Relaxed structures: Pnnm InS(100) on Pa-3 SrN2O6(110)

2 cells of InS(100) on 1 of SrN2O6(110), with [001] along [001]; the film is strained by +1.6% and −2.8% in the plane and −0.1% along its normal. The learned potential PET-MAD placed the film on the substrate, for up to three pairs of terminations. DFT then relaxed up to 6 Å on each side of the interface, with the rest of the substrate held and the rest of the film rigid, and the same atoms of each slab alone.

The interface (40 In, 28 N, 84 O, 40 S and 14 Sr atoms), relaxed in r2SCAN+rVV10:
206
Lattice="7.684 0 0 0 10.8668 0 0 0 60.48" pbc="T T F"
O 0.9 1.478 7.781
O 1.014 3.648 7.766
N 0.66 2.595 8.278
O 5.483 4.464 8.641
O 2.029 6.679 8.615
O 7.678 2.624 9.376
O 7.231 8.346 9.372
O 4.092 3.133 9.658
N 5.054 3.917 9.666
Sr 0.042 5.324 9.681
N 2.544 7.091 9.664
O 3.641 7.663 9.686
Sr 0 0.117 9.795
N 6.407 8.258 10.316
O 5.633 4.154 10.781
O 1.929 6.908 10.772
O 6.136 7.158 10.829
O 5.847 9.307 10.753
O 2.085 9.839 10.847
O 2.186 1.137 10.922
N 2.64 0.019 11.265
O 5.924 1.325 11.279
O 1.716 4.021 11.316
O 3.62 10.813 12.017
Sr 3.85 2.792 12.298
Sr 3.814 8.134 12.284
O 7.465 0.32 12.42
N 6.424 1.024 12.383
N 1.194 4.406 12.39
O 0.171 5.118 12.365
O 4.017 5.526 12.627
O 5.897 1.418 13.436
N 5.035 5.48 13.353
O 1.699 4.075 13.482
O 5.477 4.377 13.744
O 5.612 6.539 13.685
O 1.758 7.095 13.71
O 1.64 9.26 13.685
O 2.098 1.304 14.02
O 5.518 9.514 13.972
N 1.195 8.15 14.06
O 0.168 8.102 14.787
O 3.674 2.418 15.038
Sr 0 0 15.086
N 2.646 1.691 15.086
Sr 0 5.433 15.086
O 4.011 8.449 15.134
N 5.037 9.176 15.086
O 7.516 2.765 15.385
N 6.488 2.717 16.112
O 2.166 1.352 16.2
O 5.586 9.563 16.152
O 2.098 4.368 16.39
O 2.166 6.548 16.438
O 6.008 1.603 16.45
O 5.94 3.783 16.499
O 6.008 6.798 16.689
O 1.744 9.454 16.737
N 2.646 5.433 16.776
O 3.674 5.385 17.504
Sr 3.842 2.717 17.803
N 6.488 6.46 17.803
Sr 3.842 8.15 17.803
N 1.195 9.841 17.803
O 0.168 10.568 17.754
O 7.516 5.732 17.851
O 4.011 0.048 18.101
N 5.037 0 18.829
O 5.94 6.846 18.868
O 1.676 9.502 18.917
O 1.744 1.651 19.107
O 5.586 1.066 19.215
O 1.676 3.831 19.155
O 5.518 9.753 19.167
O 5.518 4.081 19.405
N 1.195 2.717 19.493
O 2.098 6.737 19.453
O 0.168 2.668 20.221
Sr 0 0 20.519
N 5.037 3.743 20.519
Sr 0 5.433 20.519
N 2.646 7.124 20.519
O 3.674 7.852 20.471
O 4.011 3.015 20.568
O 7.516 8.198 20.818
N 6.488 8.15 21.545
O 5.586 4.129 21.585
O 2.166 6.798 21.626
O 2.119 9.855 21.843
O 2.168 1.156 21.874
O 6.01 7.043 21.873
O 5.949 9.211 21.935
O 6.011 1.358 22.059
N 2.655 0.06 22.215
O 1.768 4.043 22.225
O 3.674 0.023 22.946
O 7.513 0.296 23.212
N 6.556 1.103 23.153
O 0.172 5.138 23.2
Sr 3.821 8.233 23.243
Sr 3.867 2.753 23.302
N 1.225 4.456 23.272
O 3.999 5.578 23.541
O 6.144 1.651 24.201
N 4.992 5.551 24.297
O 1.729 4.199 24.388
O 5.553 6.621 24.636
O 1.668 7.239 24.562
O 5.431 4.455 24.721
O 1.714 9.405 24.665
O 2.023 1.443 24.81
O 5.399 9.727 24.888
N 1.16 8.319 24.953
O 0.12 8.309 25.647
N 2.779 1.311 25.827
O 3.92 1.801 25.794
Sr 7.649 0.217 25.884
Sr 7.648 5.513 25.858
N 5.02 9.438 26.042
O 4.009 8.678 26.18
O 7.559 2.839 26.442
O 2.346 0.699 26.824
O 5.614 9.854 27.045
N 7.648 2.719 27.7
S 1.925 6.557 27.86
S 5.788 6.371 28.021
O 7.516 1.614 28.231
In 3.907 7.837 28.326
O 0.194 3.77 28.36
In 0.072 6.804 29.542
S 0.007 9.282 29.929
S 3.84 9.69 29.925
In 3.835 5.017 30.401
In 0.014 4.323 30.718
S 5.641 3.161 31.333
In 5.784 9.546 31.576
In 1.9 9.588 31.572
S 2.001 3.487 31.897
S 1.956 7.147 32.306
S 5.726 7.09 32.289
In 1.906 1.21 32.841
In 5.786 1.178 32.81
In 7.683 6.741 33.902
In 3.842 6.75 33.974
S 3.867 1.679 34.418
S 7.659 1.676 34.454
S 0.001 9.185 34.578
S 3.845 9.204 34.588
In 0.001 4.141 35.034
In 3.843 4.141 35.034
In 1.925 9.573 36.21
In 5.766 9.573 36.21
S 1.921 3.781 36.683
S 5.763 3.781 36.683
S 1.917 7.096 36.801
S 5.759 7.096 36.801
In 1.917 1.304 37.27
In 5.759 1.304 37.27
In 3.836 6.738 38.452
In 7.678 6.738 38.452
S 3.84 1.665 38.92
S 7.682 1.665 38.92
S 0.002 9.216 39.039
S 3.844 9.216 39.039
In 0.001 4.141 39.516
In 3.843 4.141 39.516
In 1.925 9.573 40.692
In 5.766 9.573 40.692
S 1.921 3.781 41.165
S 5.763 3.781 41.165
S 1.917 7.096 41.283
S 5.759 7.096 41.283
In 1.917 1.304 41.752
In 5.759 1.304 41.752
In 3.836 6.738 42.934
In 7.678 6.738 42.934
S 3.84 1.665 43.402
S 7.682 1.665 43.402
S 0.002 9.216 43.521
S 3.844 9.216 43.521
In 0.001 4.141 43.998
In 3.843 4.141 43.998
In 1.925 9.573 45.174
In 5.766 9.573 45.174
S 1.921 3.781 45.647
S 5.763 3.781 45.647
S 1.917 7.096 45.766
S 5.759 7.096 45.766
In 1.921 1.323 46.169
In 5.763 1.323 46.169
In 3.836 6.59 47.373
In 7.678 6.59 47.373
S 0.001 1.613 47.83
S 3.843 1.613 47.83
S 0.005 8.922 48.399
S 3.847 8.922 48.399
In 0.004 4.067 48.651
In 3.846 4.067 48.651
In 1.927 10.266 49.445
In 5.769 10.266 49.445
S 1.924 3.871 50.248
S 5.766 3.871 50.248
In 1.923 1.565 51.351
In 5.765 1.565 51.351
S 0.001 1.252 52.742
S 3.843 1.252 52.742

The strained slab of Pnnm InS(100) alone (40 In and 40 S atoms), relaxed in r2SCAN+rVV10:
80
Lattice="7.684 0 0 0 10.8668 0 0 0 38.4" pbc="T T F"
S 1.919 6.753 6.53
S 5.762 6.858 6.506
In 3.842 7.057 7.915
In 7.681 7.058 7.917
S 0.001 9.361 9.055
S 3.84 9.36 9.055
In 3.858 4.862 9.782
In 7.659 4.862 9.783
S 5.759 3.315 10.48
In 5.762 9.538 10.633
In 1.92 9.585 10.628
S 1.917 3.617 10.91
S 5.762 7.093 11.488
S 1.92 7.155 11.489
In 5.76 1.203 11.883
In 1.919 1.267 11.872
In 0.007 6.813 13.125
In 3.834 6.813 13.125
S 3.85 1.768 13.486
S 7.671 1.768 13.486
S 3.841 9.271 13.721
S 7.682 9.271 13.721
In 3.839 4.202 14.168
In 7.681 4.202 14.168
In 1.92 9.634 15.345
In 5.762 9.634 15.345
S 1.917 3.843 15.818
S 5.759 3.843 15.818
S 1.912 7.158 15.936
S 5.755 7.158 15.936
In 1.913 1.366 16.404
In 5.755 1.366 16.404
In 3.832 6.8 17.587
In 7.674 6.8 17.587
S 3.835 1.727 18.055
S 7.677 1.727 18.055
S 3.84 9.277 18.174
S 7.682 9.277 18.174
In 3.839 4.202 18.651
In 7.681 4.202 18.651
In 1.92 9.634 19.827
In 5.762 9.634 19.827
S 1.917 3.843 20.3
S 5.759 3.843 20.3
S 1.912 7.158 20.418
S 5.755 7.158 20.418
In 1.913 1.366 20.887
In 5.755 1.366 20.887
In 3.832 6.8 22.069
In 7.674 6.8 22.069
S 3.835 1.727 22.537
S 7.677 1.727 22.537
S 3.84 9.277 22.656
S 7.682 9.277 22.656
In 3.839 4.202 23.133
In 7.681 4.202 23.133
In 1.92 9.634 24.309
In 5.762 9.634 24.309
S 1.917 3.843 24.782
S 5.759 3.843 24.782
S 1.912 7.158 24.9
S 5.755 7.158 24.9
In 1.917 1.384 25.304
In 5.759 1.384 25.304
In 3.832 6.651 26.508
In 7.674 6.651 26.508
S 3.839 1.674 26.965
S 7.681 1.674 26.965
S 0.001 8.984 27.534
S 3.843 8.984 27.534
In 0 4.129 27.786
In 3.842 4.129 27.786
In 1.923 10.328 28.579
In 5.765 10.328 28.579
S 1.92 3.933 29.382
S 5.762 3.933 29.382
In 1.918 1.627 30.486
In 5.761 1.627 30.486
S 3.839 1.314 31.877
S 7.681 1.314 31.877
